Relaxed crystal structures

SeIBr (Pna21), relaxed in r2SCAN+D4:
{"group": "Pna2_1", "cell": {"a": 12.797, "b": 4.39, "c": 7.872}, "sites": [["Se", "4a", 0.1273, 0.0364, 0], ["I", "4a", 0.2479, 0.3685, 0.2279], ["Br", "4a", -0.0089, 0.3246, 0.8861]]}

ZrIBr (R3m), relaxed in r2SCAN+D4:
{"group": "R3m", "cell": {"a": 3.688, "c": 21.711}, "sites": [["Zr", "3a", 0, 0, 0], ["I", "3a", 0, 0, 0.4243], ["Br", "3a", 0, 0, 0.2512]]}

LaIBr (R3m), relaxed in r2SCAN+D4:
{"group": "R3m", "cell": {"a": 4.209, "c": 22.214}, "sites": [["La", "3a", 0, 0, 0], ["I", "3a", 0, 0, 0.4305], ["Br", "3a", 0, 0, 0.2488]]}

La2I2Br (C2/m), relaxed in r2SCAN+D4:
{"group": "C2/m", "cell": {"a": 17.921, "b": 4.333, "c": 11.635, "beta": 119.25}, "sites": [["La", "4i", 0.0813, 0, -0.0514], ["La", "4i", 0.1399, 0.5, 0.298], ["I", "4i", 0.233, 0.5, 0.1253], ["I", "4i", -0.0433, 0.5, 0.2852], ["Br", "4i", 0.1644, 0, 0.5051]]}

La2I3Br2 (P21/m), relaxed in r2SCAN+D4:
{"group": "P2_1/m", "cell": {"a": 8.65, "b": 4.42, "c": 13.559, "beta": 91.4}, "sites": [["La", "2e", 0.0744, 0.25, 0.3393], ["La", "2e", 0.422, 0.75, 0.1564], ["I", "2e", 0.3465, 0.75, 0.3911], ["I", "2e", 0.0466, 0.75, 0.1604], ["I", "2e", 0.6677, 0.25, 0.2357], ["Br", "2e", 0.3303, 0.25, 0.0102], ["Br", "2e", 0.8762, 0.75, 0.4273]]}

Sc2I2Br (C2/m), relaxed in r2SCAN+D4:
{"group": "C2/m", "cell": {"a": 18.409, "b": 3.79, "c": 10.127, "beta": 112.65}, "sites": [["Sc", "4i", 0.0722, 0, -0.0344], ["Sc", "4i", 0.0804, 0.5, 0.2501], ["I", "4i", 0.2004, 0.5, 0.1373], ["I", "4i", -0.0712, 0.5, 0.2649], ["Br", "4i", 0.1436, 0, 0.4468]]}

Sc2Br3 (C2/m), no spin, relaxed in r2SCAN+D4:
{"group": "C2/m", "cell": {"a": 16.877, "b": 3.642, "c": 9.821, "beta": 109.82}, "sites": [["Sc", "4i", 0.08, 0, -0.0332], ["Sc", "4i", 0.0773, 0.5, 0.2491], ["Br", "4i", 0.1983, 0.5, 0.1325], ["Br", "4i", -0.0802, 0.5, 0.2452], ["Br", "4i", 0.1388, 0, 0.4534]]}

TiIBr (P3m1), relaxed in r2SCAN+D4:
{"group": "P3m1", "cell": {"a": 3.988, "c": 6.609}, "sites": [["Ti", "1a", 0, 0, 0], ["I", "1b", "1/3", "2/3", 0.2616], ["Br", "1c", "2/3", "1/3", 0.781]]}

Hf2I3Br3 (P-62m), relaxed in r2SCAN:
{"group": "P-62m", "cell": {"a": 7.466, "c": 6.365}, "sites": [["Hf", "2e", 0, 0, 0.2616], ["Br", "3f", 0.286, 0, 0], ["I", "3g", 0.6747, 0, 0.5]]}

HfI2Br (C2/m), relaxed in r2SCAN:
{"group": "C2/m", "cell": {"a": 7.122, "b": 11.59, "c": 7.461, "beta": 107.4}, "sites": [["Hf", "4g", 0, 0.1331, 0], ["Br", "4i", 0.2367, 0, 0.2527], ["I", "8j", 0.2499, 0.3267, 0.2304]]}

ZrI2Br (C2/m), relaxed in r2SCAN+D4:
{"group": "C2/m", "cell": {"a": 7.12, "b": 11.687, "c": 7.312, "beta": 108.16}, "sites": [["Zr", "4g", 0, 0.1349, 0], ["Br", "4i", 0.2416, 0, 0.258], ["I", "8j", 0.2509, 0.3279, 0.2381]]}

ZrIBr (P31m), relaxed in r2SCAN:
{"group": "P31m", "cell": {"a": 6.751, "c": 7.243}, "sites": [["Zr", "3c", 0.2633, 0, 0], ["I", "1a", 0, 0, 0.3052], ["I", "2b", "1/3", "2/3", 0.2334], ["Br", "3c", 0.6513, 0, 0.7667]]}

Zr3I4Br2 (P31m), relaxed in r2SCAN:
{"group": "P31m", "cell": {"a": 6.752, "c": 7.568}, "sites": [["Zr", "3c", 0.2701, 0, 0], ["I", "1a", 0, 0, 0.291], ["Br", "2b", "1/3", "2/3", 0.195], ["I", "3c", 0.6529, 0, 0.7467]]}

Cd2SeI2 (P-3m1), relaxed in r2SCAN+D4:
{"group": "P-3m1", "cell": {"a": 4.142, "c": 10.304}, "sites": [["Se", "1a", 0, 0, 0], ["Cd", "2d", "1/3", "2/3", 0.1545], ["I", "2d", "1/3", "2/3", 0.6741]]}

Cd2SeI2 (I-4m2), relaxed in r2SCAN+D4:
{"group": "I-4m2", "cell": {"a": 4.359, "c": 19.173}, "sites": [["Se", "2a", 0, 0, 0], ["Cd", "4f", 0, 0.5, 0.0786], ["I", "4e", 0, 0, 0.3291]]}

Cd2SeI2 (Cmc21), relaxed in r2SCAN+D4:
{"group": "Cmc2_1", "cell": {"a": 4.369, "b": 23.177, "c": 7.17}, "sites": [["Cd", "4a", 0, 0.2757, 0], ["Cd", "4a", 0, 0.3834, 0.4904], ["Se", "4a", 0, 0.2759, 0.3714], ["I", "4a", 0, 0.3912, 0.8806], ["I", "4a", 0, 0.9467, 0.3532]]}
